Relaxed structures: Fd-3m Pd13Te3(111) on Fm-3m Au(111)

1 cell of Pd13Te3(111) on 9 of Au(111), with [1-10] along [10-1]; the film is strained by −3.2% and −3.2% in the plane and +3.9% along its normal. The learned potential PET-MAD placed the film on the substrate, for up to three pairs of terminations. DFT then relaxed up to 6 Å on each side of the interface, with the rest of the substrate held and the rest of the film rigid, and the same atoms of each slab alone.

The interface (45 Au, 52 Pd and 12 Te atoms), relaxed in r2SCAN+rVV10:
109
Lattice="8.722 0 0 -4.361 7.5535 0 0 0 40.32" pbc="T T F"
Au 0.001 1.676 7.295
Au 2.909 1.676 7.295
Au 5.816 1.676 7.295
Au -1.452 4.194 7.295
Au 1.455 4.194 7.295
Au 4.362 4.194 7.295
Au -2.906 6.712 7.295
Au 0.001 6.712 7.295
Au 2.909 6.712 7.295
Au 1.454 2.514 9.723
Au 4.361 2.514 9.723
Au 7.269 2.514 9.723
Au 0 5.032 9.723
Au 2.907 5.032 9.723
Au 5.815 5.032 9.723
Au -1.454 7.55 9.723
Au 1.454 7.55 9.723
Au 4.361 7.55 9.723
Au 1.454 0.839 12.094
Au 4.361 0.839 12.094
Au 7.268 0.839 12.094
Au 0 3.357 12.094
Au 2.907 3.357 12.094
Au 5.815 3.357 12.094
Au -1.454 5.875 12.094
Au 1.454 5.875 12.094
Au 4.361 5.875 12.094
Au 0.079 1.706 14.364
Au -1.427 4.23 14.377
Au 2.923 6.633 14.365
Au -2.866 6.689 14.422
Au -0.02 6.673 14.374
Au 2.985 1.687 14.507
Au 4.392 4.125 14.511
Au 5.862 1.649 14.62
Au 1.471 4.189 14.682
Au 8.718 0.005 16.565
Au -1.056 2.817 16.623
Au 1.385 7.043 16.622
Au -2.789 5.044 16.853
Au -1.407 7.449 16.854
Au 1.696 2.326 16.988
Au 3.2 4.925 17.003
Au 4.692 2.324 17.26
Au 0.605 4.677 18.041
Pd 7.003 0.979 18.415
Pd -3.566 7.072 19.041
Pd -1.825 3.756 19.06
Pd 0.185 7.235 19.061
Pd 2.883 3.359 19.216
Pd 0.4 2.212 19.713
Pd 2.631 6.08 19.724
Pd 5.055 2.103 20.096
Te -1.653 5.976 20.251
Pd 2.623 1.003 20.843
Pd 4.794 4.755 20.85
Pd 0.555 4.698 20.922
Te 7.195 0.87 20.965
Te 2.724 3.447 21.813
Pd -1.686 3.34 21.936
Pd 0.612 7.322 21.935
Pd -3.86 7.249 22.01
Pd -1.611 5.95 22.742
Pd 0.687 2.293 22.762
Pd 2.705 5.788 22.76
Pd 4.716 2.298 22.858
Pd 7.072 0.936 23.721
Pd 2.701 0.831 23.891
Pd 0.47 4.75 23.889
Pd 4.977 4.776 23.893
Pd 2.718 3.45 24.74
Te -1.642 3.452 24.739
Te -3.824 7.228 24.736
Te 0.538 7.228 24.741
Pd 0.427 2.131 25.617
Pd 5.007 2.129 25.617
Pd 2.723 6.094 25.615
Pd -1.645 5.969 25.739
Pd 2.707 1.12 26.687
Pd 0.706 4.627 26.686
Pd 4.743 4.605 26.687
Pd 7.079 0.933 26.924
Pd -1.639 3.572 27.515
Pd -3.721 7.164 27.512
Pd 0.432 7.171 27.514
Te 2.717 3.451 27.644
Pd 4.882 2.206 28.549
Pd 2.718 5.95 28.549
Pd 0.556 2.203 28.552
Te -1.641 5.97 28.577
Te 7.081 0.934 29.419
Pd 2.719 0.831 29.66
Pd 0.448 4.765 29.661
Pd 4.992 4.763 29.657
Pd 2.719 3.454 30.235
Pd -1.64 3.268 30.329
Pd -3.979 7.32 30.325
Pd 0.698 7.324 30.327
Pd 0.645 2.255 31.5
Pd 4.796 2.258 31.497
Pd 2.72 5.854 31.493
Pd -1.641 5.973 31.463
Pd 7.08 0.939 32.097
Te 2.722 0.975 32.414
Te 0.577 4.693 32.416
Te 4.867 4.697 32.412
Pd -1.64 3.464 32.993
Pd -3.817 7.232 32.991
Pd 0.537 7.229 32.992

The strained slab of Fd-3m Pd13Te3(111) alone (52 Pd and 12 Te atoms), relaxed in r2SCAN+rVV10:
64
Lattice="8.722 0 0 -4.361 7.5535 0 0 0 28" pbc="T T F"
Pd 7.054 0.947 6.703
Pd -3.751 7.186 7.449
Pd -1.666 3.57 7.458
Pd 0.422 7.189 7.459
Pd 2.699 3.461 7.558
Te -1.663 5.98 8.112
Pd 0.422 2.146 8.334
Pd 4.984 2.144 8.338
Pd 2.7 6.092 8.331
Pd 2.697 0.911 9.157
Te 7.063 0.942 9.232
Pd 0.5 4.732 9.173
Pd 4.906 4.74 9.158
Te 2.708 3.457 10.042
Pd -1.652 3.334 10.315
Pd -3.952 7.303 10.311
Pd 0.634 7.294 10.316
Pd -1.664 5.981 10.7
Pd 2.707 5.738 11.148
Pd 0.732 2.319 11.15
Pd 4.679 2.32 11.158
Pd 7.058 0.946 12.041
Pd 2.702 0.771 12.143
Pd 0.37 4.809 12.113
Pd 5.03 4.806 12.144
Te -1.655 3.461 13.043
Pd 2.705 3.459 13.044
Te -3.837 7.237 13.04
Te 0.525 7.237 13.045
Pd 0.414 2.14 13.921
Pd 4.994 2.138 13.921
Pd 2.709 6.103 13.919
Pd -1.658 5.978 14.043
Pd 2.693 1.129 14.99
Pd 0.692 4.636 14.99
Pd 4.73 4.614 14.991
Pd 7.066 0.942 15.228
Pd -1.652 3.581 15.819
Pd -3.734 7.173 15.816
Pd 0.419 7.18 15.818
Te 2.704 3.46 15.948
Pd 0.543 2.212 16.856
Pd 4.869 2.215 16.853
Te -1.654 5.979 16.881
Pd 2.705 5.959 16.852
Te 7.068 0.943 17.723
Pd 2.706 0.84 17.964
Pd 0.435 4.774 17.965
Pd 4.979 4.771 17.961
Pd 2.706 3.462 18.539
Pd -1.654 3.277 18.633
Pd -3.992 7.329 18.629
Pd 0.684 7.333 18.631
Pd 0.631 2.264 19.804
Pd 4.782 2.267 19.8
Pd 2.707 5.862 19.797
Pd -1.654 5.982 19.767
Pd 7.067 0.948 20.401
Te 2.709 0.984 20.718
Te 0.564 4.702 20.72
Te 4.854 4.706 20.716
Pd -1.653 3.473 21.297
Pd -3.831 7.241 21.295
Pd 0.524 7.238 21.296

The interface (45 Au, 52 Pd and 12 Te atoms), relaxed in r2SCAN+rVV10:
109
Lattice="8.722 0 0 -4.361 7.5535 0 0 0 40.32" pbc="T T F"
Au 0.001 1.676 7.409
Au 2.909 1.676 7.409
Au 5.816 1.676 7.409
Au -1.452 4.194 7.409
Au 1.455 4.194 7.409
Au 4.362 4.194 7.409
Au -2.906 6.712 7.409
Au 0.001 6.712 7.409
Au 2.909 6.712 7.409
Au 1.454 2.514 9.837
Au 4.361 2.514 9.837
Au 7.269 2.514 9.837
Au 0 5.032 9.837
Au 2.907 5.032 9.837
Au 5.815 5.032 9.837
Au -1.454 7.55 9.837
Au 1.454 7.55 9.837
Au 4.361 7.55 9.837
Au 1.454 0.839 12.208
Au 4.361 0.839 12.208
Au 7.268 0.839 12.208
Au 0 3.357 12.208
Au 2.907 3.357 12.208
Au 5.815 3.357 12.208
Au -1.454 5.875 12.208
Au 1.454 5.875 12.208
Au 4.361 5.875 12.208
Au -1.424 4.167 14.519
Au -2.935 6.729 14.475
Au 0.038 6.702 14.513
Au 0.014 1.703 14.608
Au 2.913 1.681 14.553
Au 5.858 1.657 14.598
Au 1.514 4.162 14.617
Au 4.361 4.189 14.555
Au 2.897 6.69 14.606
Au 0.043 5.013 16.835
Au -2.882 5.103 16.772
Au -1.499 7.492 16.767
Au 0.004 0.001 16.903
Au 4.356 2.516 16.889
Au 1.363 7.499 17.02
Au -1.449 2.628 17.056
Au 1.487 2.447 17.151
Au 2.983 5.045 17.16
Pd 7.318 0.779 19.037
Pd 3.467 1.049 19.068
Pd 5.178 4.003 19.067
Pd -1.35 5.803 19.136
Pd 1.148 4.357 19.165
Pd 0.97 1.738 19.843
Pd 3.327 5.808 19.858
Te 5.475 1.857 20.36
Pd -1.15 3.398 20.563
Pd 0.83 6.824 20.576
Te -3.187 6.858 20.632
Pd 3.116 3.214 20.885
Te 0.944 4.468 21.749
Pd 7.564 0.648 21.828
Pd 3.08 0.631 21.883
Pd 5.336 4.54 21.883
Pd 0.948 2.119 22.657
Pd -1.065 5.63 22.696
Pd 2.98 5.641 22.662
Pd 5.288 1.962 22.796
Pd -3.423 6.99 23.507
Pd -1.284 3.164 23.791
Pd 3.168 3.186 23.809
Pd 0.96 7.052 23.793
Te 3.13 0.689 24.623
Te 7.492 0.69 24.625
Pd 0.951 4.465 24.627
Te 5.311 4.466 24.628
Pd 0.948 1.821 25.504
Pd -1.336 5.791 25.502
Pd 3.24 5.786 25.503
Pd 5.31 1.946 25.626
Pd -1.074 3.311 26.573
Pd 2.963 3.29 26.573
Pd 0.964 6.796 26.574
Pd -3.41 6.983 26.811
Pd 3.238 0.746 27.399
Pd 7.389 0.753 27.402
Pd 5.308 4.346 27.401
Te 0.95 4.464 27.531
Pd 0.951 1.972 28.445
Pd -1.211 5.714 28.442
Pd 3.108 5.716 28.442
Te 5.311 1.948 28.468
Te -3.411 6.985 29.296
Pd -1.322 3.157 29.579
Pd 3.221 3.155 29.579
Pd 0.952 7.091 29.578
Pd 0.949 4.468 30.092
Pd 2.965 0.594 30.213
Pd 7.66 0.597 30.218
Pd 5.309 4.661 30.215
Pd 5.311 1.95 31.267
Pd 0.951 2.078 31.415
Pd -1.123 5.665 31.411
Pd 3.019 5.667 31.413
Pd -3.414 6.989 31.958
Te -1.254 3.198 32.385
Te 3.159 3.2 32.384
Te 0.946 7.017 32.385
Pd 3.097 0.679 32.889
Pd 7.517 0.676 32.892
Pd 0.949 4.47 32.895
Pd 5.314 4.508 32.892

The strained slab of Fd-3m Pd13Te3(111) alone (52 Pd and 12 Te atoms), relaxed in r2SCAN+rVV10:
64
Lattice="8.722 0 0 -4.361 7.5535 0 0 0 26.88" pbc="T T F"
Pd 3.206 0.732 6.562
Pd 7.387 0.75 6.554
Pd 5.31 4.375 6.565
Pd 0.937 4.475 6.585
Te 5.291 1.956 7.18
Pd 0.943 1.879 7.366
Pd -1.324 5.777 7.392
Pd 3.188 5.767 7.366
Te -3.434 6.997 8.044
Pd -1.276 3.19 8.221
Pd 3.142 3.201 8.245
Pd 0.94 7.029 8.221
Te 0.921 4.48 9.075
Pd 2.972 0.623 9.36
Pd 7.612 0.617 9.357
Pd 5.289 4.634 9.362
Pd 5.292 1.957 9.745
Pd 0.927 2.208 10.18
Pd -1.039 5.613 10.2
Pd 2.893 5.611 10.179
Pd -3.439 6.996 11.019
Pd -1.401 3.128 11.179
Pd 3.26 3.13 11.163
Pd 0.933 7.166 11.18
Te 3.107 0.699 12.063
Te 7.469 0.7 12.065
Pd 0.928 4.475 12.066
Te 5.288 4.476 12.068
Pd 0.925 1.831 12.944
Pd -1.359 5.801 12.942
Pd 3.217 5.796 12.943
Pd 5.287 1.956 13.066
Pd -1.098 3.321 14.012
Pd 2.94 3.3 14.013
Pd 0.94 6.806 14.014
Pd -3.434 6.993 14.25
Pd 3.215 0.756 14.839
Pd 7.366 0.763 14.842
Pd 5.285 4.356 14.841
Te 0.927 4.474 14.97
Pd 0.928 1.982 15.884
Te 5.287 1.958 15.908
Pd -1.234 5.724 15.882
Pd 3.085 5.726 15.882
Te -3.434 6.995 16.736
Pd -1.345 3.167 17.018
Pd 3.198 3.165 17.019
Pd 0.929 7.101 17.018
Pd 0.926 4.478 17.532
Pd 2.942 0.604 17.653
Pd 7.637 0.607 17.657
Pd 5.286 4.671 17.655
Pd 5.288 1.96 18.707
Pd 0.927 2.088 18.854
Pd -1.146 5.675 18.851
Pd 2.996 5.677 18.853
Pd -3.437 6.999 19.398
Te -1.277 3.208 19.825
Te 3.135 3.21 19.824
Te 0.923 7.027 19.825
Pd 3.074 0.689 20.328
Pd 7.494 0.686 20.332
Pd 0.926 4.479 20.335
Pd 5.29 4.518 20.332

The interface (45 Au, 52 Pd and 12 Te atoms), relaxed in r2SCAN+rVV10:
109
Lattice="8.722 0 0 -4.361 7.5535 0 0 0 40.32" pbc="T T F"
Au 0.001 1.676 7.288
Au 2.909 1.676 7.288
Au 5.816 1.676 7.288
Au -1.452 4.194 7.288
Au 1.455 4.194 7.288
Au 4.362 4.194 7.288
Au -2.906 6.712 7.288
Au 0.001 6.712 7.288
Au 2.909 6.712 7.288
Au 1.454 2.514 9.716
Au 4.361 2.514 9.716
Au 7.269 2.514 9.716
Au 0 5.032 9.716
Au 2.907 5.032 9.716
Au 5.815 5.032 9.716
Au -1.454 7.55 9.716
Au 1.454 7.55 9.716
Au 4.361 7.55 9.716
Au 1.454 0.839 12.087
Au 4.361 0.839 12.087
Au 7.268 0.839 12.087
Au 0 3.357 12.087
Au 2.907 3.357 12.087
Au 5.815 3.357 12.087
Au -1.454 5.875 12.087
Au 1.454 5.875 12.087
Au 4.361 5.875 12.087
Au 2.936 1.639 14.446
Au 5.852 1.645 14.445
Au 0.029 1.656 14.443
Au 1.479 4.164 14.407
Au 4.403 4.164 14.414
Au -2.862 6.692 14.444
Au 0.022 6.691 14.427
Au 2.944 6.692 14.398
Au -1.413 4.168 14.455
Au 2.975 4.98 16.714
Au -1.382 2.453 16.838
Au 1.512 2.517 16.816
Au 4.403 2.462 16.786
Au -2.861 4.998 16.8
Au 0.104 5.001 16.798
Au 1.527 7.456 16.773
Au 4.378 7.477 16.791
Au -1.383 7.494 16.859
Pd 1.351 0.848 18.973
Pd 5.731 1.4 18.983
Pd 4.215 4.22 18.997
Pd -1.289 4.321 18.985
Pd 1.732 5.729 19.024
Pd -0.566 6.979 19.521
Te -0.732 2.04 20.036
Te 3.451 1.971 20.226
Te -2.939 6.005 20.209
Pd 1.325 3.47 20.503
Pd 3.456 7.121 20.604
Pd 5.77 3.324 21.094
Pd 5.502 0.541 21.666
Pd 3.385 4.686 21.732
Pd -0.676 4.921 21.68
Pd 1.434 0.805 21.89
Pd -0.945 2.135 22.621
Pd 3.626 2.191 22.806
Pd -3.05 5.748 22.791
Te 1.403 5.841 22.765
Pd 1.286 3.335 23.622
Pd 3.52 7.174 23.647
Te 5.743 3.34 23.744
Pd -0.831 7.131 23.679
Te 1.343 0.838 24.587
Pd 5.71 0.962 24.72
Pd 3.627 4.549 24.721
Pd -0.945 4.559 24.718
Pd 1.344 5.874 25.309
Pd -0.668 2.014 25.545
Pd 3.367 1.992 25.544
Pd -3.031 6.062 25.546
Pd 5.703 3.356 26.495
Pd 1.346 3.481 26.616
Pd -0.728 7.069 26.614
Pd 3.413 7.074 26.615
Pd 1.344 0.838 27.495
Te 5.704 0.839 27.496
Te -0.838 4.615 27.491
Te 3.524 4.616 27.493
Pd -0.986 2.187 28.369
Pd 3.672 2.185 28.368
Pd -3.018 5.701 28.37
Pd 1.341 5.874 28.494
Pd 1.344 3.103 29.367
Pd -1.056 7.261 29.364
Pd 3.745 7.263 29.363
Pd 5.704 3.357 29.823
Pd 5.704 0.667 30.185
Pd -0.689 4.703 30.188
Pd 3.372 4.705 30.185
Te 1.345 0.837 30.507
Pd -0.872 2.12 31.31
Pd 3.555 2.122 31.31
Pd -3.021 5.837 31.311
Te 1.339 5.878 31.547
Pd 1.34 3.413 32.18
Pd -0.798 7.112 32.18
Pd 3.478 7.112 32.175
Te 5.704 3.357 32.408
Pd 1.339 0.846 33.011
Pd 5.701 0.918 32.954
Pd -0.91 4.582 32.958
Pd 3.593 4.58 32.956

The strained slab of Fd-3m Pd13Te3(111) alone (52 Pd and 12 Te atoms), relaxed in r2SCAN+rVV10:
64
Lattice="8.722 0 0 -4.361 7.5535 0 0 0 26.88" pbc="T T F"
Pd 1.415 0.781 6.52
Pd 3.55 4.591 6.535
Pd 5.771 0.758 6.573
Pd -0.746 4.579 6.568
Te -0.786 2.056 7.041
Te 3.602 2.074 7.045
Te -2.966 5.798 7.061
Pd 1.406 5.824 7.459
Pd 1.389 3.184 8.024
Pd -0.879 7.147 8.009
Pd 3.681 7.16 8.023
Pd 5.762 3.307 8.111
Pd 3.427 4.658 9.228
Pd 5.766 0.573 9.262
Pd -0.591 4.672 9.258
Pd 1.423 0.777 9.359
Pd -0.869 2.101 9.837
Pd 3.69 2.092 9.852
Pd -2.941 5.709 9.858
Te 1.429 5.807 10.15
Pd 1.403 3.256 10.984
Te 5.761 3.306 10.975
Pd -0.799 7.099 10.981
Pd 3.626 7.102 10.984
Te 1.401 0.786 11.911
Pd 5.768 0.911 12.044
Pd -0.888 4.508 12.042
Pd 3.684 4.497 12.045
Pd 1.401 5.823 12.632
Pd 3.425 1.941 12.868
Pd -0.61 1.963 12.869
Pd -2.973 6.011 12.87
Pd 5.761 3.304 13.818
Pd 1.404 3.43 13.94
Pd -0.67 7.018 13.937
Pd 3.47 7.022 13.939
Pd 1.402 0.786 14.818
Te 5.762 0.787 14.82
Te -0.78 4.564 14.815
Te 3.582 4.565 14.817
Pd -0.929 2.135 15.692
Pd 3.729 2.134 15.692
Pd -2.961 5.649 15.694
Pd 1.398 5.823 15.818
Pd 1.401 3.052 16.691
Pd -0.999 7.21 16.688
Pd 3.802 7.212 16.686
Pd 5.761 3.306 17.147
Pd 5.762 0.616 17.508
Pd -0.631 4.652 17.511
Pd 3.43 4.654 17.509
Te 1.403 0.785 17.831
Pd -0.814 2.069 18.634
Pd 3.612 2.071 18.633
Pd -2.963 5.786 18.635
Te 1.396 5.826 18.871
Pd 1.398 3.361 19.504
Pd -0.74 7.061 19.504
Pd 3.535 7.061 19.498
Te 5.761 3.306 19.731
Pd 1.396 0.794 20.334
Pd 5.759 0.866 20.277
Pd -0.852 4.531 20.282
Pd 3.65 4.528 20.279
